Relaxed point defects in SiC (P63mc)

Each is one defect in a periodic cell, named by the atoms that it adds and removes. Nearby atoms may have rearranged, and its site needn't be the most stable one. Unless it was free, the lattice is the bulk crystal's, which may come from another functional.

One interstitial Co atom (C48CoSi48, charge -1), loosely relaxed in r2SCAN:
97
Lattice="0 0 10.0762 9.233 5.3307 0 0 10.6613 0" pbc="T T T"
Si 4.609 2.66 0.012
Si 3.077 5.336 0.015
Si 6.149 5.329 0.014
Si 1.537 8.005 0.013
Si 4.618 7.994 0.014
Si 7.701 7.992 0.012
Si 6.16 10.659 0.015
Si 9.232 10.666 0.015
Si 7.69 13.322 0.015
Co 1.53 0.887 1.289
C 4.629 2.673 1.897
C 1.543 2.779 1.937
C 3.078 5.346 1.901
C 6.136 5.327 1.9
C 9.13 5.27 1.938
C 1.537 7.981 1.896
C 4.628 7.987 1.9
C 7.68 8.003 1.895
C 3.175 10.608 1.937
C 6.167 10.654 1.901
C 9.23 10.677 1.901
C 7.68 13.314 1.901
Si 4.604 4.446 2.526
Si 7.664 4.427 2.535
Si 1.536 4.469 2.534
Si 3.083 7.114 2.526
Si 6.154 7.097 2.526
Si 4.636 9.758 2.533
Si 7.702 9.775 2.525
Si 6.152 12.426 2.526
Si 9.221 12.444 2.526
Si 3.109 1.796 2.555
Si 9.195 7.125 2.554
Si 1.533 9.733 2.555
C 3.08 1.778 4.435
C 4.607 4.441 4.423
C 7.672 4.431 4.429
C 1.537 4.463 4.428
C 3.078 7.114 4.424
C 6.156 7.102 4.424
C 9.226 7.11 4.434
C 1.536 9.767 4.435
C 4.631 9.761 4.428
C 7.699 9.772 4.424
C 6.149 12.431 4.424
C 9.227 12.444 4.424
Si 1.537 2.676 5.034
Si 0.001 5.337 5.049
Si 3.075 5.338 5.049
Si 6.148 5.326 5.049
Si 9.221 5.325 5.034
Si 4.621 7.994 5.049
Si 3.085 10.655 5.034
Si 6.158 10.655 5.049
Si 7.685 13.325 5.049
Si 4.615 2.665 5.051
Si 1.537 7.996 5.052
Si 7.693 7.996 5.052
C 1.538 2.675 6.916
C 4.618 2.665 6.934
C 3.077 5.334 6.936
C 6.15 5.329 6.936
C 9.223 5.326 6.916
C 1.536 7.993 6.935
C 4.617 7.993 6.936
C 7.69 7.998 6.935
C 3.083 10.656 6.916
C 6.158 10.659 6.936
C 9.231 10.665 6.936
C 7.689 13.322 6.936
Si 1.537 0.889 7.536
Si 0 3.554 7.562
Si 3.078 3.554 7.562
Si 6.154 3.553 7.571
Si 1.539 6.219 7.572
Si 4.616 6.219 7.572
Si 7.692 6.219 7.562
Si 3.077 8.884 7.562
Si 6.155 8.884 7.572
Si 4.616 11.548 7.562
Si 7.694 11.549 7.572
Si 9.231 14.215 7.562
C 1.541 0.889 9.346
C 3.089 3.566 9.452
C 6.155 3.553 9.464
C 1.539 6.222 9.464
C 4.616 6.22 9.463
C 7.679 6.222 9.452
C 3.082 8.872 9.453
C 6.156 8.884 9.464
C 9.225 8.896 9.453
C 7.695 11.549 9.463
C 4.633 11.552 9.453
C 9.227 14.202 9.452
Si 1.54 2.702 10.061
Si 9.199 5.312 10.062
Si 3.108 10.645 10.061

One interstitial Co atom (C48CoSi48, charge +2, atomic moments summing to 1 μB), loosely relaxed in r2SCAN:
97
Lattice="0 0 10.0762 9.233 5.3307 0 0 10.6613 0" pbc="T T T"
Si 3.066 5.319 0.003
Si 6.143 5.327 0
Si 4.601 7.989 0
Si 9.221 10.649 0
Si 6.142 10.654 0.003
Si 7.687 13.314 0
C 1.527 2.626 1.929
C 3.068 5.302 1.895
C 6.148 5.338 1.891
C 1.525 7.901 1.856
C 4.584 7.992 1.892
C 7.606 8.029 1.857
C 9.216 10.631 1.892
C 3.043 10.667 1.926
C 6.128 10.664 1.894
C 7.698 13.314 1.891
C 4.689 13.367 1.857
C 9.198 15.97 1.882
Si 9.057 7.158 2.448
Si 1.498 9.595 2.447
Si 4.623 4.463 2.528
Si 3.074 7.071 2.523
Si 6.109 7.104 2.524
Si 7.663 9.786 2.523
Si 6.178 12.431 2.528
Si 9.209 12.398 2.524
Si 3.24 12.528 2.485
Si 7.663 15.084 2.533
Si 1.526 4.439 2.552
Si 4.609 9.76 2.551
Co 1.544 0.892 3.26
C 0.009 1.759 4.408
C 4.61 4.442 4.418
C 1.533 4.45 4.431
C 3.072 7.109 4.414
C 6.154 7.103 4.416
C 1.53 9.791 4.406
C 4.622 9.762 4.43
C 7.693 9.766 4.414
C 6.153 12.431 4.418
C 9.23 12.437 4.415
C 3.103 12.451 4.438
C 7.673 15.09 4.422
Si 1.535 7.975 5.046
Si 7.675 8.001 5.046
Si 1.549 2.71 5.088
Si 3.077 5.33 5.055
Si 6.142 5.329 5.051
Si 9.175 5.297 5.09
Si 4.612 7.986 5.054
Si 3.124 10.646 5.087
Si 6.156 10.659 5.055
Si 9.224 10.66 5.054
Si 4.639 13.338 5.064
Si 7.688 13.314 5.051
C 1.534 2.66 6.948
C 3.073 5.324 6.935
C 6.147 5.328 6.931
C 1.533 7.997 6.925
C 4.608 7.987 6.933
C 7.693 7.988 6.926
C 3.072 10.657 6.947
C 6.149 10.658 6.934
C 9.223 10.655 6.934
C 4.616 13.324 6.943
C 7.689 13.318 6.931
C 9.221 15.983 6.947
Si 3.077 3.55 7.57
Si 1.532 6.205 7.555
Si 4.609 6.213 7.568
Si 7.678 6.214 7.565
Si 3.074 8.877 7.566
Si 6.142 8.883 7.555
Si 9.226 8.881 7.566
Si 1.53 11.542 7.562
Si 4.615 11.547 7.57
Si 7.687 11.543 7.568
Si 6.16 14.215 7.562
Si 9.222 14.201 7.564
C 1.529 6.199 9.445
C 6.135 8.883 9.445
C 6.161 14.216 9.449
C 3.07 3.54 9.469
C 4.603 6.211 9.461
C 7.68 6.217 9.455
C 3.063 8.879 9.465
C 9.223 8.871 9.466
C 1.521 11.537 9.454
C 4.604 11.547 9.468
C 7.683 11.539 9.461
C 9.226 14.201 9.455
Si 1.526 7.965 10.045
Si 7.662 7.998 10.045
Si 4.63 13.332 10.05
Si 1.529 2.639 10.069
Si 3.053 10.662 10.068
Si 9.214 15.979 10.056

One interstitial Co atom (C92CoSi92, atomic moments summing to 0.9 μB), relaxed in r2SCAN:
185
Lattice="1.5388 7.996 10.0762 10.7718 7.996 0 -9.233 10.6613 0" pbc="T T T"
Si -3.076 5.33 -0.001
Si -0.004 5.337 0.001
Si 3.082 5.339 0.002
Si -4.611 7.99 0.002
Si -1.54 7.998 -0.001
Si -3.069 10.66 0.002
Co -7.726 11.522 1.357
C 1.535 2.774 1.898
C -0.003 5.342 1.889
C 3.088 5.35 1.889
C -4.607 7.988 1.89
C -1.537 7.999 1.887
C 1.539 8 1.886
C 4.616 8.003 1.885
C 7.68 7.997 1.885
C -6.055 10.605 1.906
C -3.054 10.66 1.89
C 0.007 10.662 1.886
C 3.079 10.663 1.885
C 6.153 10.663 1.885
C 9.212 10.675 1.887
C -4.603 13.334 1.887
C -1.537 13.324 1.886
C 1.539 13.323 1.885
C 4.621 13.322 1.885
C 7.694 13.33 1.886
C -3.076 15.994 1.887
C -0.007 15.979 1.888
C 3.079 15.967 1.888
C 1.432 18.61 1.856
Si -1.542 4.454 2.518
Si 1.548 4.479 2.526
Si -3.073 7.105 2.518
Si -0.002 7.114 2.515
Si 3.081 7.119 2.516
Si 6.149 7.11 2.516
Si -4.575 9.761 2.529
Si -1.526 9.774 2.517
Si 1.543 9.776 2.514
Si 4.617 9.777 2.514
Si 7.684 9.772 2.518
Si -3.068 12.434 2.521
Si 0.002 12.437 2.516
Si 3.079 12.439 2.514
Si 6.158 12.438 2.515
Si -4.613 15.113 2.519
Si -1.543 15.097 2.519
Si 1.533 15.095 2.519
Si 4.627 15.094 2.519
Si -0.03 17.752 2.523
Si 10.728 9.838 2.583
Si -6.108 12.461 2.569
Si 3.123 17.698 2.584
C 1.539 4.455 4.418
C -0.004 7.109 4.406
C 3.078 7.112 4.408
C -4.603 9.767 4.422
C -1.535 9.773 4.41
C 1.54 9.775 4.406
C 4.617 9.775 4.407
C 7.693 9.772 4.412
C -6.15 12.441 4.436
C -3.077 12.437 4.416
C 0.001 12.439 4.41
C 3.078 12.441 4.407
C 6.156 12.439 4.41
C 9.231 12.438 4.413
C -4.617 15.104 4.413
C -1.541 15.1 4.413
C 1.537 15.103 4.414
C 4.618 15.104 4.414
C 7.695 15.101 4.411
C -3.08 17.769 4.409
C -0.012 17.761 4.416
C 3.077 17.76 4.444
C 1.531 20.437 4.443
Si -0.003 5.335 5.035
Si -1.54 7.996 5.032
Si 1.535 7.997 5.026
Si 4.617 7.997 5.03
Si -3.072 10.66 5.042
Si 0.001 10.662 5.031
Si 3.078 10.665 5.028
Si 6.154 10.663 5.032
Si -4.608 13.332 5.049
Si -1.538 13.325 5.037
Si 1.539 13.326 5.034
Si 4.617 13.326 5.034
Si 7.693 13.327 5.037
Si -6.154 15.997 5.035
Si -3.077 15.993 5.035
Si -0.004 15.989 5.04
Si 6.159 15.989 5.041
Si -1.543 18.655 5.037
Si 1.528 18.65 5.041
Si 4.627 18.653 5.044
Si 3.078 21.334 5.043
Si 9.221 10.666 5.052
Si 3.077 15.979 5.052
C 1.532 7.993 6.907
C -3.075 10.662 6.928
C -0.001 10.664 6.915
C 3.077 10.666 6.911
C 6.156 10.663 6.918
C -4.612 13.329 6.931
C -1.537 13.327 6.926
C 1.538 13.328 6.922
C 4.617 13.328 6.922
C 7.693 13.327 6.926
C 10.767 13.325 6.92
C -6.153 15.992 6.918
C -3.076 15.991 6.922
C -0.001 15.991 6.927
C 3.077 15.987 6.934
C 6.154 15.991 6.927
C 9.228 15.992 6.917
C -4.613 18.656 6.912
C -1.539 18.657 6.923
C 1.536 18.655 6.928
C 4.62 18.656 6.929
C -0.005 21.324 6.933
C 3.078 21.326 6.929
Si -0.008 8.888 7.537
Si 3.075 8.883 7.527
Si 1.535 11.551 7.544
Si 4.619 11.551 7.545
Si -7.695 16.874 7.538
Si -4.616 16.878 7.546
Si -3.076 19.549 7.547
Si -1.537 11.55 7.556
Si 7.69 11.552 7.559
Si -3.074 14.217 7.559
Si 0 14.216 7.557
Si 3.078 14.211 7.559
Si 6.155 14.216 7.557
Si 9.232 14.217 7.554
Si -1.54 16.882 7.556
Si 1.537 16.879 7.56
Si 4.616 16.879 7.559
Si 7.693 16.881 7.556
Si -0.002 19.545 7.559
Si 3.078 19.546 7.554
Si 6.158 19.547 7.559
Si 1.536 22.212 7.557
Si 4.619 22.213 7.558
C 3.066 8.883 9.367
C 1.525 11.562 9.437
C 4.63 11.562 9.438
C 9.232 14.216 9.449
C -4.612 16.865 9.439
C 7.688 16.883 9.449
C 10.745 16.889 9.425
C 3.079 19.546 9.448
C -3.061 19.552 9.44
C 3.072 24.85 9.428
C -1.538 11.551 9.45
C -3.074 14.213 9.451
C -0.001 14.219 9.45
C 3.078 14.214 9.453
C 6.157 14.22 9.45
C -1.539 16.881 9.451
C 1.538 16.881 9.452
C 4.615 16.882 9.451
C 0.004 19.544 9.451
C 6.156 19.546 9.451
C -1.541 22.212 9.453
C 1.536 22.206 9.45
C 4.618 22.212 9.452
Si 3.079 10.715 10.032
Si 12.247 15.956 10.005
Si -4.57 18.632 10.036
Si 0 10.66 10.071
Si 7.693 13.327 10.075
Si 3.077 15.993 10.075
Si 6.153 15.995 10.074
Si 9.222 15.993 10.073
Si 1.542 18.657 10.075
Si 4.617 18.658 10.074
Si 7.694 18.659 10.074
Si -3.08 21.322 10.074
Si -0.002 21.32 10.074
Si 3.078 21.322 10.073
Si 6.157 21.323 10.074
Si 1.533 23.979 10.074
Si 4.616 23.99 10.072
